Relaxed surfaces of ReW5C6 (P-62m)

Miller indices refer to the conventional cell with roughly a = 5.0 Å, c = 5.7 Å. A slab's termination, or an adsorbate's site, needn't be the most stable one. Unless it was free, the lattice is the bulk crystal's, which may come from another functional.

A (11-20) slab (30 C, 5 Re and 25 W atoms), relaxed in r2SCAN with the first 24 atoms held:
60
Lattice="5.6457 0 0 0 8.7178 0 0 0 25.6494" pbc="T T F"
Re 0 0 10.73
W 2.823 0 10.73
W 0 2.906 10.73
W 2.823 2.906 10.73
W 0 5.812 10.73
W 2.823 5.812 10.73
C 1.399 0 12.403
C 4.247 0 12.403
C 1.399 2.909 12.409
C 4.247 2.909 12.409
C 1.399 5.808 12.409
C 4.247 5.808 12.409
W 0 1.453 13.246
W 2.823 1.453 13.246
Re 0 4.359 13.246
W 2.823 4.359 13.246
W 0 7.265 13.246
W 2.823 7.265 13.246
C 1.399 1.449 14.926
C 4.247 1.449 14.926
C 1.399 4.359 14.92
C 4.247 4.359 14.92
C 1.399 7.268 14.926
C 4.247 7.268 14.926
C 1.411 0 7.565
C 4.235 0 7.565
C 1.392 2.928 7.56
C 4.254 2.928 7.56
C 1.392 5.79 7.56
C 4.254 5.79 7.56
W 0 1.459 8.195
W 2.823 1.452 8.186
Re 0 4.359 8.235
W 2.823 4.359 8.174
W 0 7.259 8.195
W 2.823 7.266 8.186
C 1.402 1.445 9.904
C 4.243 1.445 9.904
C 1.4 4.359 9.918
C 4.245 4.359 9.918
C 1.402 7.273 9.904
C 4.243 7.273 9.904
Re 0 0 15.759
W 2.823 0 15.762
W 0 2.905 15.76
W 2.823 2.904 15.767
W 0 5.813 15.76
W 2.823 5.814 15.767
C 1.393 0 17.449
C 4.253 0 17.449
C 1.408 2.905 17.452
C 4.238 2.905 17.452
C 1.408 5.813 17.452
C 4.238 5.813 17.452
Re 0 4.359 18.143
W 2.823 1.449 18.208
W 0 1.458 18.213
W 2.823 4.359 18.22
W 0 7.26 18.213
W 2.823 7.269 18.208

A (10-10) slab (18 C, 3 Re and 15 W atoms), relaxed in r2SCAN with the first 12 atoms held:
36
Lattice="5.0332 0 0 0 5.6457 0 0 0 26.3673" pbc="T T F"
Re 2.517 0 11.729
C 4.19 1.399 11.729
W 2.517 2.823 11.729
C 4.19 4.247 11.729
W 0 0 13.182
C 1.68 1.399 13.178
W 0 2.823 13.182
C 1.68 4.247 13.178
W 2.517 0 14.635
C 4.196 1.399 14.638
W 2.517 2.823 14.635
C 4.196 4.247 14.638
Re 0.095 0 7.537
C 1.536 1.403 7.501
W 0.072 2.823 7.471
C 1.536 4.243 7.501
W 2.531 0 8.797
C 4.177 1.407 8.838
W 2.511 2.823 8.79
C 4.177 4.239 8.838
W 5.03 0 10.286
C 1.688 1.401 10.284
W 5.029 2.823 10.28
C 1.688 4.245 10.284
Re 5.027 0 16.08
C 1.673 1.401 16.08
W 5.03 2.823 16.087
C 1.673 4.245 16.08
W 2.525 0 17.547
C 4.181 1.399 17.537
C 4.181 4.246 17.537
W 2.514 2.823 17.551
C 1.562 1.408 18.847
C 1.562 4.237 18.847
W 0.091 0 18.888
W 0.098 2.823 18.885

A (11-21) slab (30 C, 5 Re and 25 W atoms), relaxed in r2SCAN with the first 24 atoms held:
60
Lattice="7.5636 0 0 2.5395 7.1245 0 0 0 25.2839" pbc="T T F"
C 2.609 0.066 10.833
C 0.938 2.435 10.833
C 6.827 4.814 10.828
W 0.432 0.305 11.018
W 6.321 2.68 11.018
W 4.647 5.055 11.018
C 4.698 1.539 11.973
C 3.027 3.908 11.973
C 8.916 6.287 11.967
Re 2.539 1.791 12.167
W 8.428 4.166 12.167
W 6.754 6.54 12.167
C 0.938 0.662 13.126
C 6.823 3.038 13.132
C 5.152 5.407 13.132
W 6.321 0.902 13.317
W 4.647 3.277 13.317
W 2.972 5.652 13.317
C 3.027 2.135 14.266
C 8.912 4.511 14.271
C 7.241 6.88 14.271
W 2.539 0.013 14.466
W 0.865 2.388 14.466
Re 6.754 4.763 14.466
C 0.334 0.235 7.585
C 6.207 2.608 7.594
C 4.541 4.971 7.594
W 5.89 0.602 7.681
Re 4.233 2.985 7.732
W 2.545 5.346 7.681
C 2.637 1.86 8.535
C 8.513 4.237 8.534
C 6.849 6.596 8.534
W 8.004 2.085 8.686
W 6.348 4.477 8.69
W 4.651 6.839 8.686
C 6.373 0.929 9.694
C 4.692 3.309 9.714
C 3.015 5.691 9.694
W 4.194 1.179 9.894
W 2.518 3.555 9.894
Re 8.413 5.933 9.907
C 6.84 1.277 15.42
C 5.181 3.653 15.422
C 3.5 6.014 15.42
W 4.643 1.494 15.608
W 2.967 3.872 15.608
W 8.861 6.249 15.604
C 3.022 0.345 16.62
C 1.34 2.731 16.62
C 7.228 5.097 16.623
Re 0.885 0.624 16.715
W 6.757 2.98 16.773
W 5.075 5.364 16.773
C 5.145 1.853 17.649
C 3.473 4.224 17.649
C 9.391 6.623 17.624
W 3.075 2.169 17.808
W 8.981 4.575 17.814
W 7.324 6.924 17.814

A (21-30) slab (42 C, 7 Re and 35 W atoms), relaxed in r2SCAN with the first 32 atoms held:
84
Lattice="5.6457 0 0 0 13.3167 0 0 0 26.2766" pbc="T T F"
C 1.399 6.972 11.221
C 4.247 6.972 11.221
W 0 11.414 11.218
W 2.823 11.414 11.218
C 1.399 4.126 11.769
C 4.247 4.126 11.769
W 0 8.561 11.767
W 2.823 8.561 11.767
C 1.399 1.267 12.313
C 4.247 1.267 12.313
Re 0 5.707 12.317
W 2.823 5.707 12.317
W 0 2.854 12.866
W 2.823 2.854 12.866
C 1.399 11.728 12.868
C 4.247 11.728 12.868
W 0 0 13.415
W 2.823 0 13.415
C 1.399 8.882 13.416
C 4.247 8.882 13.416
C 1.399 6.023 13.96
C 4.247 6.023 13.96
Re 0 10.463 13.964
W 2.823 10.463 13.964
C 1.399 3.168 14.516
C 4.247 3.168 14.516
W 0 7.61 14.513
W 2.823 7.61 14.513
C 1.399 0.321 15.064
C 4.247 0.321 15.064
W 0 4.756 15.062
W 2.823 4.756 15.062
C 1.41 0.36 7.574
C 4.236 0.36 7.574
W 2.823 1.747 7.98
W 0 1.755 7.98
C 1.394 10.78 8.106
C 4.252 10.78 8.106
W 0 12.292 8.469
W 2.823 12.3 8.468
C 1.391 7.973 8.644
C 4.254 7.973 8.644
Re 0 9.491 9.048
W 2.823 9.487 8.993
C 1.411 5.105 9.19
C 4.235 5.105 9.19
W 0 6.664 9.549
W 2.823 6.664 9.542
C 1.396 2.221 9.57
C 4.25 2.221 9.57
W 0 3.83 10.097
W 2.823 3.84 10.086
C 1.404 12.682 10.131
C 4.242 12.682 10.131
Re 0 0.959 10.67
W 2.823 0.956 10.661
C 1.401 9.827 10.69
C 4.245 9.827 10.69
Re 0 1.909 15.611
W 2.823 1.909 15.616
C 1.397 10.77 15.613
C 4.249 10.77 15.613
C 1.407 7.915 16.191
C 4.239 7.915 16.191
W 0 12.382 16.152
W 2.823 12.379 16.156
C 1.412 5.064 16.701
C 4.233 5.064 16.701
W 0 9.49 16.755
W 2.823 9.508 16.768
Re 0 6.6 17.119
W 2.823 6.609 17.196
C 1.395 2.243 17.268
C 4.25 2.243 17.268
W 0 3.827 17.744
W 2.823 3.818 17.75
C 1.407 12.75 17.79
C 4.238 12.75 17.79
W 2.823 0.946 18.284
W 0 0.956 18.291
C 1.402 10.061 18.291
C 4.243 10.061 18.291
Re 0 11.436 18.732
W 2.823 11.442 18.804

A (11-22) slab (36 C, 6 Re and 30 W atoms), relaxed in r2SCAN with the first 24 atoms held:
72
Lattice="7.5636 0 0 0 8.7178 0 0 0 24.4552" pbc="T T F"
Re 4.214 0 11.127
W 0.432 1.453 11.127
W 4.214 2.906 11.127
W 0.432 4.359 11.127
W 4.214 5.812 11.127
W 0.432 7.265 11.127
C 2.056 0 11.445
C 5.815 1.449 11.433
C 2.052 2.909 11.45
C 5.82 4.359 11.429
C 2.052 5.808 11.45
C 5.815 7.268 11.433
W 6.321 0 13.005
W 2.539 1.453 13.005
W 6.321 2.906 13.005
Re 2.539 4.359 13.005
W 6.321 5.812 13.005
W 2.539 7.265 13.005
C 4.145 0 13.307
C 0.377 1.449 13.328
C 4.141 2.909 13.312
C 0.381 4.359 13.324
C 4.141 5.808 13.312
C 0.377 7.268 13.328
Re 7.562 0 7.498
W 3.774 1.454 7.452
W 7.559 2.892 7.458
W 3.774 4.359 7.452
W 7.559 5.825 7.458
W 3.774 7.264 7.452
C 5.395 0 7.687
C 1.594 1.446 7.676
C 5.396 2.915 7.686
C 1.602 4.359 7.668
C 5.396 5.803 7.686
C 1.594 7.272 7.676
W 2.101 0 9.248
W 5.875 1.45 9.241
W 2.092 2.906 9.246
Re 5.875 4.359 9.25
W 2.092 5.812 9.246
W 5.875 7.268 9.241
C 7.49 2.911 9.538
C 7.49 5.807 9.538
C 7.492 0 9.55
C 3.724 1.453 9.554
C 3.733 4.359 9.554
C 3.724 7.265 9.554
Re 0.856 0 14.903
W 4.642 1.453 14.905
W 0.875 2.907 14.901
W 4.649 4.359 14.899
W 0.875 5.811 14.901
W 4.642 7.264 14.905
C 6.282 0 15.199
C 2.472 1.451 15.178
C 6.28 2.893 15.188
C 2.486 4.359 15.166
C 6.28 5.824 15.188
C 2.472 7.267 15.178
W 3.009 0 16.749
W 6.793 1.477 16.745
W 3.036 2.914 16.738
Re 6.802 4.359 16.692
W 3.036 5.804 16.738
W 6.793 7.241 16.745
C 0.716 0 17.002
C 4.477 1.45 17.036
C 0.708 2.929 17.021
C 4.522 4.359 17.022
C 0.708 5.788 17.021
C 4.477 7.268 17.036
